Relaxed structures: F-43m InP(110) on R-3m NaYS2(10-14)

4 cells of InP(110) on 3 of NaYS2(10-14), with [1-10] along [20-2-1]; the film is strained by +0.9% and −4.0% in the plane and +0.8% along its normal. The learned potential PET-MAD placed the film on the substrate, for up to three pairs of terminations. DFT then relaxed up to 6 Å on each side of the interface, with the rest of the substrate held and the rest of the film rigid, and the same atoms of each slab alone.

The interface (44 In, 21 Na, 44 P, 42 S and 21 Y atoms), relaxed in r2SCAN+rVV10:
172
Lattice="0 7.9919 0 -11.8761 0 0 0 0 56" pbc="T T F"
S -9.894 6.346 7.516
S -5.935 6.346 7.516
S -1.977 6.346 7.516
Na -11.873 4.247 7.637
Na -7.914 4.247 7.637
Na -3.955 4.247 7.637
S -9.896 2.053 7.714
S -5.938 2.053 7.714
S -1.979 2.053 7.714
Y -11.874 0.126 7.799
Y -7.916 0.126 7.799
Y -3.957 0.126 7.799
S -7.917 0.292 10.44
S -3.959 0.292 10.44
S 0 0.292 10.44
Y -9.897 2.21 10.445
Y -5.938 2.21 10.445
Y -1.979 2.21 10.445
Na -9.898 6.169 10.433
Na -5.94 6.169 10.433
Na -1.981 6.169 10.433
S -7.918 4.085 10.535
S -3.96 4.085 10.535
S -0.001 4.085 10.535
S -9.897 2.248 13.205
S -5.938 2.248 13.205
S -1.979 2.248 13.205
Na -7.917 0.148 13.276
Na -3.959 0.148 13.276
Na 0 0.148 13.276
Y -7.917 4.144 13.276
Y -3.959 4.144 13.276
Y 0 4.144 13.276
S -9.897 6.041 13.347
S -5.938 6.041 13.347
S -1.979 6.041 13.347
S -7.917 4.208 16.018
S -3.959 4.208 16.018
S 0 4.208 16.018
Na -9.897 2.109 16.088
Na -5.938 2.109 16.088
Na -1.979 2.109 16.088
Y -9.897 6.105 16.088
Y -5.938 6.105 16.088
Y -1.979 6.105 16.088
S -7.917 0.01 16.159
S -3.959 0.01 16.159
S 0 0.01 16.159
S -9.897 6.169 18.83
S -5.938 6.169 18.83
S -1.979 6.169 18.83
Y -7.917 0.074 18.901
Y -3.959 0.074 18.901
Y 0 0.074 18.901
Na -7.917 4.07 18.901
Na -3.959 4.07 18.901
Na 0 4.07 18.901
S -9.897 1.971 18.971
S -5.938 1.971 18.971
S -1.979 1.971 18.971
S -7.891 0.132 21.622
S -0.012 0.137 21.61
Na -9.885 6.017 21.629
S -3.97 0.124 21.674
Y -9.883 2.021 21.679
Y -1.985 2.008 21.748
S -0.032 3.915 21.691
Na -5.952 6.014 21.733
Na -1.976 6.035 21.734
Y -5.939 2.04 21.77
S -7.889 3.917 21.762
S -3.955 3.932 21.923
S -9.952 2.088 24.329
Y -11.778 4.053 24.324
S -9.913 5.874 24.331
Na -8.005 7.946 24.428
S -1.868 2.112 24.519
Y -8.04 4.013 24.515
Na -11.753 7.94 24.483
S -5.992 2.112 24.562
Na -4.036 7.957 24.573
Y -3.978 3.981 24.689
S -1.861 5.871 24.681
S -6.017 5.826 25.062
P -8.886 7.915 27.128
P -8.8 3.963 27.23
P -3.313 7.977 27.273
P -3.245 3.917 27.397
In -7.297 5.99 27.434
In -1.854 5.984 27.382
In -1.817 1.908 27.564
In -7.517 1.89 27.713
P -0.017 5.957 29.211
P -11.819 1.933 29.275
In -10.319 3.978 29.275
In -10.263 7.906 29.251
P -5.901 5.974 29.524
In -4.349 7.938 29.542
P -5.886 1.927 29.587
In -4.439 3.96 29.586
In -1.335 5.945 31.442
In -1.339 1.951 31.458
P -8.961 3.958 31.46
In -7.418 5.953 31.542
P -8.966 7.936 31.47
In -7.444 1.946 31.573
P -2.876 3.949 31.554
P -2.865 7.943 31.565
P -11.857 1.951 33.603
P -5.919 1.951 33.603
In -10.323 3.948 33.603
In -4.385 3.948 33.603
P -11.857 5.947 33.603
P -5.919 5.947 33.603
In -10.323 7.944 33.603
In -4.385 7.944 33.603
In -7.354 1.95 35.7
In -1.416 1.95 35.7
P -8.888 3.949 35.699
P -2.95 3.949 35.699
In -7.354 5.946 35.7
In -1.416 5.946 35.7
P -8.888 7.945 35.699
P -2.95 7.945 35.699
P -11.857 1.951 37.796
P -5.919 1.951 37.796
In -10.323 3.948 37.796
In -4.385 3.948 37.796
P -11.857 5.947 37.796
P -5.919 5.947 37.796
In -10.323 7.944 37.796
In -4.385 7.944 37.796
In -7.354 1.95 39.893
In -1.416 1.95 39.893
P -8.888 3.949 39.893
P -2.95 3.949 39.893
In -7.354 5.946 39.893
In -1.416 5.946 39.893
P -8.888 7.945 39.893
P -2.95 7.945 39.893
P -11.857 1.951 41.99
P -5.919 1.951 41.99
In -10.323 3.948 41.99
In -4.385 3.948 41.99
P -11.857 5.947 41.99
P -5.919 5.947 41.99
In -10.323 7.944 41.99
In -4.385 7.944 41.99
In -7.377 1.953 44.047
In -1.439 1.953 44.047
In -7.377 5.949 44.047
In -1.439 5.949 44.047
P -8.92 3.951 44.111
P -2.982 3.951 44.111
P -8.92 7.947 44.111
P -2.982 7.947 44.111
P -11.864 1.952 46.15
P -5.926 1.952 46.15
P -11.864 5.948 46.15
P -5.926 5.948 46.15
In -10.332 3.95 46.267
In -4.394 3.95 46.267
In -10.332 7.946 46.267
In -4.394 7.946 46.267
In -7.778 1.955 47.821
In -1.84 1.955 47.821
In -7.778 5.951 47.821
In -1.84 5.951 47.821
P -9.07 3.952 48.51
P -3.132 3.952 48.51
P -9.07 7.948 48.51
P -3.132 7.948 48.51

The strained slab of F-43m InP(110) alone (44 In and 44 P atoms), relaxed in r2SCAN+rVV10:
88
Lattice="0 7.9919 0 -11.8761 0 0 0 0 34.56" pbc="T T F"
P -9.088 3.951 6.552
P -3.149 3.951 6.552
P -9.088 7.947 6.552
P -3.149 7.947 6.552
In -7.789 1.953 7.247
In -1.851 1.953 7.247
In -7.789 5.949 7.247
In -1.851 5.949 7.247
In -10.329 3.95 8.794
In -4.391 3.95 8.794
In -10.329 7.946 8.794
In -4.391 7.946 8.794
P -11.867 1.952 8.924
P -5.929 1.952 8.924
P -11.867 5.948 8.924
P -5.929 5.948 8.924
In -7.387 1.952 11.022
In -1.448 1.952 11.022
P -8.93 3.95 10.96
P -2.992 3.95 10.961
In -7.386 5.948 11.022
In -1.448 5.948 11.022
P -8.93 7.946 10.961
P -2.992 7.946 10.961
P -11.866 1.951 13.086
P -5.928 1.951 13.086
In -10.332 3.948 13.086
In -4.394 3.948 13.086
P -11.866 5.947 13.086
P -5.928 5.947 13.086
In -10.332 7.944 13.086
In -4.394 7.944 13.086
In -7.363 1.95 15.183
In -1.425 1.95 15.183
P -8.897 3.949 15.183
P -2.958 3.949 15.183
In -7.363 5.946 15.183
In -1.425 5.946 15.183
P -8.897 7.945 15.183
P -2.958 7.945 15.183
P -11.866 1.951 17.28
P -5.928 1.951 17.28
In -10.332 3.948 17.28
In -4.394 3.948 17.28
P -11.866 5.947 17.28
P -5.928 5.947 17.28
In -10.332 7.944 17.28
In -4.394 7.944 17.28
In -7.363 1.95 19.377
In -1.425 1.95 19.377
P -8.897 3.949 19.377
P -2.958 3.949 19.377
In -7.363 5.946 19.377
In -1.425 5.946 19.377
P -8.897 7.945 19.377
P -2.958 7.945 19.377
P -11.866 1.951 21.474
P -5.928 1.951 21.474
In -10.332 3.948 21.474
In -4.394 3.948 21.474
P -11.866 5.947 21.474
P -5.928 5.947 21.474
In -10.332 7.944 21.474
In -4.394 7.944 21.474
In -7.386 1.953 23.531
In -1.448 1.953 23.531
In -7.386 5.949 23.531
In -1.448 5.949 23.531
P -8.929 3.951 23.595
P -2.991 3.951 23.595
P -8.929 7.947 23.595
P -2.991 7.947 23.595
P -11.873 1.952 25.633
P -5.935 1.952 25.633
P -11.873 5.948 25.633
P -5.935 5.948 25.633
In -10.341 3.95 25.751
In -4.403 3.95 25.751
In -10.341 7.946 25.751
In -4.403 7.946 25.751
In -7.787 1.955 27.305
In -1.849 1.955 27.305
In -7.787 5.951 27.305
In -1.849 5.951 27.305
P -9.079 3.952 27.994
P -3.141 3.952 27.994
P -9.079 7.948 27.994
P -3.141 7.948 27.994
